Relaxed structures: P213 PdGa(100) on Pca21 ZrO2(110)

3 cells of PdGa(100) on 2 of ZrO2(110), with [010] along [001]; the film is strained by +4.0% and −0.3% in the plane and −1.5% along its normal. The learned potential PET-MAD placed the film on the substrate, for up to three pairs of terminations. DFT then relaxed up to 6 Å on each side of the interface, with the rest of the substrate held and the rest of the film rigid, and the same atoms of each slab alone.

The interface (30 Ga, 80 O, 30 Pd and 40 Zr atoms), relaxed in r2SCAN+rVV10:
180
Lattice="5.0854 0 0 0 14.6202 0 0 0 43.2" pbc="T T F"
O 3.441 0.464 7.149
O 1.215 3.359 7.116
O 3.441 7.774 7.149
O 1.215 10.669 7.116
O 3.852 3.262 7.324
O 3.852 10.572 7.324
Zr 5.019 1.582 7.597
Zr 0.037 4.946 7.565
Zr 5.019 8.892 7.597
Zr 0.037 12.256 7.565
O 0.856 6.869 7.658
O 0.856 14.179 7.658
O 3.312 5.369 8.478
O 3.312 12.679 8.478
Zr 2.553 3.383 8.901
Zr 2.57 7.21 8.914
Zr 2.553 10.693 8.901
Zr 2.57 14.52 8.914
O 1.28 1.692 9.226
O 1.28 9.002 9.226
O 3.845 1.618 9.346
O 0.772 4.556 9.338
O 3.845 8.928 9.346
O 0.772 11.866 9.338
O 1.264 6.861 10.719
O 1.264 14.171 10.719
O 3.262 3.972 10.768
O 3.262 11.282 10.768
O 3.811 6.755 10.882
O 3.811 14.065 10.882
Zr 0.03 1.262 11.033
Zr 0.03 8.573 11.033
Zr 5.068 5.088 11.177
Zr 5.068 12.398 11.177
O 0.712 3.098 11.633
O 0.712 10.408 11.633
O 3.252 1.59 12.085
O 3.252 8.9 12.085
Zr 2.551 6.93 12.597
Zr 2.551 14.24 12.597
Zr 2.551 3.395 12.722
Zr 2.551 10.706 12.722
O 1.272 5.247 12.848
O 1.272 12.557 12.848
O 0.709 0.696 12.943
O 0.709 8.007 12.943
O 3.814 5.114 12.976
O 3.814 12.424 12.976
O 3.252 0.184 14.426
O 1.272 3.077 14.393
O 3.252 7.495 14.426
O 1.272 10.387 14.393
O 3.814 2.944 14.521
O 3.814 10.254 14.521
Zr 0.008 4.796 14.648
Zr 0.008 12.106 14.648
Zr 0.008 1.261 14.773
Zr 0.008 8.571 14.773
O 0.709 6.601 15.285
O 0.709 13.911 15.285
O 3.252 5.098 15.737
O 3.252 12.409 15.737
Zr 2.551 3.129 16.249
Zr 2.551 10.439 16.249
Zr 2.551 6.904 16.374
Zr 2.551 14.214 16.374
O 1.272 1.446 16.5
O 1.272 8.756 16.5
O 3.814 1.312 16.628
O 0.709 4.205 16.595
O 3.814 8.623 16.628
O 0.709 11.515 16.595
O 1.272 6.585 18.045
O 1.272 13.895 18.045
O 3.252 3.693 18.078
O 3.252 11.003 18.078
O 3.814 6.452 18.173
O 3.814 13.762 18.173
Zr 0.008 0.994 18.3
Zr 0.008 8.304 18.3
Zr 0.008 4.769 18.425
Zr 0.008 12.079 18.425
O 0.709 2.799 18.937
O 0.709 10.109 18.937
O 3.261 1.284 19.393
O 3.262 8.605 19.405
Zr 2.545 6.633 19.888
Zr 2.549 13.932 19.89
Zr 2.569 3.112 19.996
Zr 2.533 10.42 20.029
O 1.268 4.966 20.147
O 1.259 12.277 20.14
O 0.725 0.388 20.25
O 3.808 4.825 20.279
O 0.725 7.727 20.273
O 3.8 12.127 20.301
O 1.304 2.782 21.623
O 3.281 7.133 21.737
O 1.244 10.159 21.695
O 3.308 14.465 21.742
O 3.827 2.651 21.776
O 3.761 9.965 21.822
Zr 0.005 4.488 21.986
Zr 5.038 11.819 22.018
Zr 0.017 0.986 22.06
Zr 5.041 8.307 22.091
O 0.702 6.287 22.65
O 0.741 13.586 22.636
O 3.289 4.801 23.159
O 3.218 12.116 23.17
Zr 2.52 2.857 23.452
O 1.369 1.137 23.6
Zr 2.489 6.673 23.606
O 1.293 8.445 23.621
Zr 2.478 10.142 23.551
Zr 2.538 14.006 23.629
O 0.742 3.777 23.766
O 3.744 8.364 23.943
O 0.577 11.07 23.907
O 3.894 1.09 23.987
Ga 0.059 1.037 25.556
Ga 0.155 10.9 25.757
Pd 0.905 3.566 25.907
Ga 0.031 5.979 25.984
Pd 1.108 8.453 25.96
Pd 1.096 13.341 26
Ga 3.659 8.463 26.072
Ga 3.596 13.36 26.535
Ga 3.409 3.597 26.584
Pd 2.601 6.051 26.589
Pd 2.717 10.795 26.581
Pd 2.457 1.155 26.76
Pd 5.002 2.14 28.073
Ga 1.068 4.561 28.214
Pd 5.04 7.126 28.196
Ga 1.084 9.485 28.221
Pd 5.075 11.898 28.153
Ga 1.012 14.361 28.297
Ga 2.609 7.033 29.012
Ga 2.613 11.856 28.98
Ga 2.634 2.149 29.072
Pd 3.636 4.65 29.081
Pd 3.612 14.347 29.09
Pd 3.659 9.498 29.157
Pd 1.083 3.566 30.515
Pd 1.113 8.442 30.547
Pd 1.122 13.293 30.541
Ga 0.053 1.195 30.561
Ga 0.072 6.065 30.571
Ga 0.08 10.931 30.584
Pd 2.532 1.141 31.517
Ga 3.551 3.623 31.451
Pd 2.532 6.014 31.517
Ga 3.551 8.496 31.451
Pd 2.532 10.888 31.517
Ga 3.551 13.37 31.451
Pd 0.017 2.157 32.904
Pd 0.017 7.03 32.904
Pd 0.017 11.904 32.904
Ga 1 4.561 32.983
Ga 1 9.434 32.983
Ga 1 14.307 32.983
Ga 2.609 2.136 33.818
Pd 3.647 4.585 33.821
Ga 2.609 7.009 33.818
Pd 3.647 9.458 33.821
Ga 2.609 11.883 33.818
Pd 3.647 14.332 33.821
Pd 1.066 3.578 35.31
Pd 1.066 8.451 35.31
Pd 1.066 13.325 35.31
Ga 0.116 1.165 35.553
Ga 0.116 6.038 35.553
Ga 0.116 10.911 35.553
Pd 2.635 1.086 36.105
Pd 2.635 5.959 36.105
Pd 2.635 10.833 36.105
Ga 3.558 3.475 36.158
Ga 3.558 8.348 36.158
Ga 3.558 13.221 36.158

The strained slab of P213 PdGa(100) alone (30 Ga and 30 Pd atoms), relaxed in r2SCAN+rVV10:
60
Lattice="5.0854 0 0 0 14.6202 0 0 0 24" pbc="T T F"
Ga 0.046 0.992 6.867
Pd 0.98 3.485 6.904
Ga 0.047 5.865 6.867
Pd 0.98 8.358 6.904
Ga 0.046 10.738 6.867
Pd 0.979 13.231 6.904
Ga 3.486 3.553 7.449
Ga 3.486 8.427 7.449
Ga 3.485 13.3 7.449
Pd 2.559 1.095 7.67
Pd 2.56 5.969 7.67
Pd 2.559 10.842 7.67
Pd 5.046 2.126 9.163
Ga 1.05 4.529 9.213
Pd 5.047 6.999 9.163
Ga 1.05 9.402 9.213
Pd 5.046 11.872 9.163
Ga 1.05 14.275 9.213
Ga 2.614 2.08 10.022
Ga 2.614 6.953 10.022
Ga 2.614 11.826 10.022
Pd 3.635 4.556 10.073
Pd 3.635 9.43 10.073
Pd 3.635 14.303 10.073
Pd 1.105 3.521 11.517
Pd 1.106 8.395 11.517
Pd 1.105 13.268 11.517
Ga 0.059 1.133 11.564
Ga 0.059 6.007 11.564
Ga 0.059 10.88 11.564
Ga 3.557 3.581 12.428
Ga 3.557 8.454 12.428
Ga 3.557 13.328 12.428
Pd 2.538 1.099 12.494
Pd 2.538 5.972 12.494
Pd 2.538 10.846 12.494
Pd 0.023 2.115 13.88
Pd 0.023 6.988 13.88
Pd 0.023 11.861 13.88
Ga 1.006 4.518 13.96
Ga 1.006 9.392 13.96
Ga 1.006 14.265 13.96
Ga 2.615 2.093 14.794
Pd 3.653 4.543 14.798
Ga 2.615 6.967 14.794
Pd 3.653 9.416 14.798
Ga 2.615 11.84 14.794
Pd 3.653 14.289 14.798
Pd 1.072 3.536 16.287
Pd 1.072 8.409 16.287
Pd 1.072 13.282 16.287
Ga 0.122 1.122 16.53
Ga 0.122 5.996 16.53
Ga 0.122 10.869 16.53
Pd 2.642 1.044 17.083
Ga 3.564 3.432 17.135
Pd 2.642 5.917 17.083
Ga 3.564 8.306 17.135
Pd 2.642 10.79 17.083
Ga 3.564 13.179 17.135

The interface (30 Ga, 80 O, 30 Pd and 40 Zr atoms), relaxed in r2SCAN+rVV10:
180
Lattice="5.0854 0 0 0 14.6202 0 0 0 43.2" pbc="T T F"
O 2.822 5.507 6.771
O 2.822 12.817 6.771
Zr 2.353 3.627 7.538
Zr 2.353 10.938 7.538
O 3.853 1.582 7.641
O 3.853 8.893 7.641
O 1.371 1.667 7.659
Zr 2.623 7.285 7.702
O 1.371 8.977 7.659
Zr 2.623 14.595 7.702
O 0.573 4.38 7.801
O 0.573 11.69 7.801
O 3.165 4.057 9.241
O 1.244 6.842 9.158
O 3.165 11.367 9.241
O 1.244 14.152 9.158
Zr 0.017 1.344 9.276
O 3.82 6.774 9.334
Zr 0.017 8.654 9.276
O 3.82 14.084 9.334
Zr 0.008 5.056 9.597
Zr 0.008 12.366 9.597
O 0.665 3.089 10.12
O 0.665 10.399 10.12
O 3.212 1.618 10.485
O 3.212 8.928 10.485
Zr 2.52 6.98 11.073
Zr 2.52 14.29 11.073
Zr 2.534 3.383 11.202
Zr 2.534 10.694 11.202
O 1.275 5.254 11.31
O 1.275 12.564 11.31
O 0.701 0.701 11.38
O 3.812 5.104 11.426
O 0.701 8.011 11.38
O 3.812 12.414 11.426
O 1.272 3.077 12.842
O 1.272 10.387 12.842
O 3.252 0.184 12.875
O 3.252 7.495 12.875
O 3.814 2.944 12.97
O 3.814 10.254 12.97
Zr 0.008 4.796 13.096
Zr 0.008 12.106 13.096
Zr 0.008 1.261 13.221
Zr 0.008 8.571 13.221
O 0.709 6.601 13.733
O 0.709 13.911 13.733
O 3.252 5.098 14.185
O 3.252 12.409 14.185
Zr 2.551 3.129 14.697
Zr 2.551 10.439 14.697
Zr 2.551 6.904 14.822
Zr 2.551 14.214 14.822
O 1.272 1.446 14.949
O 1.272 8.756 14.949
O 0.709 4.205 15.044
O 0.709 11.515 15.044
O 3.814 1.312 15.077
O 3.814 8.623 15.077
O 3.252 3.693 16.527
O 1.272 6.585 16.494
O 3.252 11.003 16.527
O 1.272 13.895 16.494
O 3.814 6.452 16.622
O 3.814 13.762 16.622
Zr 0.008 0.994 16.748
Zr 0.008 8.304 16.748
Zr 0.008 4.769 16.873
Zr 0.008 12.079 16.873
O 0.709 2.799 17.385
O 0.709 10.109 17.385
O 3.252 1.297 17.837
O 3.252 8.607 17.837
Zr 2.551 6.637 18.349
Zr 2.551 13.947 18.349
Zr 2.551 3.102 18.474
Zr 2.551 10.412 18.474
O 1.272 4.954 18.601
O 1.272 12.264 18.601
O 0.709 0.403 18.696
O 3.814 4.821 18.729
O 0.709 7.713 18.696
O 3.814 12.131 18.729
O 1.284 2.777 20.142
O 1.264 10.091 20.143
O 3.242 7.201 20.19
O 3.24 14.521 20.189
O 3.832 2.64 20.255
O 3.804 9.956 20.282
Zr 0.012 4.505 20.376
Zr 5.083 11.808 20.39
Zr 0.011 0.939 20.51
Zr 5.078 8.275 20.512
O 0.681 6.298 21.033
O 0.684 13.609 21.036
O 3.246 4.778 21.465
O 3.243 12.124 21.477
Zr 2.584 2.834 21.97
Zr 2.528 10.166 22.035
O 1.3 1.147 22.244
Zr 2.546 6.587 22.167
Zr 2.549 13.908 22.188
O 0.747 3.91 22.326
O 1.249 8.442 22.261
O 0.68 11.208 22.34
O 3.839 1.058 22.397
O 3.777 8.369 22.433
O 3.869 6.165 23.75
O 3.337 3.356 23.826
O 1.268 6.276 23.82
O 3.172 10.82 23.805
O 1.196 13.597 23.787
Zr 0.008 7.876 23.948
O 3.799 13.603 23.867
Zr 0.062 0.623 23.952
Zr 5.08 4.492 24.066
Zr 4.909 11.805 24.055
O 0.803 2.53 24.7
O 0.435 9.783 24.692
Ga 2.544 2.586 25.528
Pd 3.034 9.848 26.063
Pd 3.154 0.146 26.157
Pd 3.136 4.997 26.342
Ga 2.176 7.358 26.273
Ga 2.087 12.309 26.303
Ga 0.464 9.887 26.666
Ga 0.563 0.174 26.968
Ga 0.557 5.072 26.989
Pd 4.67 7.469 27.003
Pd 4.635 12.283 27.001
Pd 4.571 2.567 27.06
Ga 3.059 1.179 28.486
Pd 2.043 3.58 28.482
Pd 2.005 8.597 28.452
Ga 3.152 10.864 28.505
Pd 2.127 13.397 28.54
Ga 3.138 6.077 28.611
Pd 0.609 1.206 29.408
Ga 4.707 3.602 29.364
Pd 0.64 6.104 29.44
Ga 4.696 8.491 29.381
Pd 0.663 10.981 29.439
Ga 4.726 13.346 29.379
Pd 3.201 0.188 30.854
Ga 2.141 2.649 30.905
Pd 3.182 5.034 30.861
Ga 2.149 7.56 30.893
Pd 3.184 9.921 30.856
Ga 2.161 12.406 30.927
Ga 0.551 0.236 31.779
Pd 4.618 2.628 31.845
Ga 0.551 5.109 31.779
Pd 4.618 7.501 31.845
Ga 0.551 9.983 31.779
Pd 4.618 12.374 31.845
Pd 2.103 3.643 33.231
Pd 2.103 8.517 33.231
Pd 2.103 13.39 33.231
Ga 3.086 1.174 33.31
Ga 3.086 6.047 33.31
Ga 3.086 10.92 33.31
Pd 0.647 1.198 34.148
Ga 4.695 3.622 34.145
Pd 0.647 6.072 34.148
Ga 4.695 8.495 34.145
Pd 0.647 10.945 34.148
Ga 4.695 13.369 34.145
Pd 3.152 0.191 35.638
Pd 3.152 5.064 35.638
Pd 3.152 9.938 35.638
Ga 2.202 2.651 35.881
Ga 2.202 7.524 35.881
Ga 2.202 12.398 35.881
Pd 4.721 2.572 36.433
Pd 4.721 7.446 36.433
Pd 4.721 12.319 36.433
Ga 0.559 0.088 36.485
Ga 0.559 4.961 36.485
Ga 0.559 9.834 36.485
